Relaxed structures: La2CrN2O2

In La2CrN2O2 at 3 GPa, every La atom was replaced by Y or Lu. Each began in the structure of La2CrN2O2, and the atoms and the lattice relaxed at 3 GPa within its symmetry.

La2CrN2O2 (P-6m2), at 3 GPa, spin-polarized, relaxed in PBEsol (VASP):
{"group": "P-6m2", "cell": {"a": 3.41, "c": 9.651}, "sites": [["Cr", "1b", 0, 0, 0.5], ["La", "2h", "1/3", "2/3", 0.1679], ["N", "1a", 0, 0, 0], ["N", "1f", "2/3", "1/3", 0.5], ["O", "2g", 0, 0, 0.2981]]}

La2CrN2O2 (P-6m2), at 3 GPa, spin-polarized, relaxed in MS2 (VASP):
{"group": "P-6m2", "cell": {"a": 3.465, "c": 9.667}, "sites": [["Cr", "1b", 0, 0, 0.5], ["La", "2h", "1/3", "2/3", 0.1681], ["N", "1a", 0, 0, 0], ["N", "1f", "2/3", "1/3", 0.5], ["O", "2g", 0, 0, 0.2966]]}

Y2CrN2O2 (P-6m2), at 3 GPa, spin-polarized, relaxed in PBEsol (VASP):
{"group": "P-6m2", "cell": {"a": 3.256, "c": 9.36}, "sites": [["Cr", "1b", 0, 0, 0.5], ["N", "1a", 0, 0, 0], ["N", "1f", "2/3", "1/3", 0.5], ["O", "2g", 0, 0, 0.2889], ["Y", "2h", "1/3", "2/3", 0.1629]]}

Lu2CrN2O2 (P-6m2), at 3 GPa, spin-polarized, relaxed in PBEsol (VASP):
{"group": "P-6m2", "cell": {"a": 3.202, "c": 9.281}, "sites": [["Cr", "1b", 0, 0, 0.5], ["Lu", "2h", "1/3", "2/3", 0.1603], ["N", "1a", 0, 0, 0], ["N", "1f", "2/3", "1/3", 0.5], ["O", "2g", 0, 0, 0.2861]]}

Lu2CrN2O2 (P-6m2), at 3 GPa, spin-polarized, relaxed in MS2 (VASP):
{"group": "P-6m2", "cell": {"a": 3.221, "c": 9.302}, "sites": [["Cr", "1b", 0, 0, 0.5], ["Lu", "2h", "1/3", "2/3", 0.1594], ["N", "1a", 0, 0, 0], ["N", "1f", "2/3", "1/3", 0.5], ["O", "2g", 0, 0, 0.2854]]}
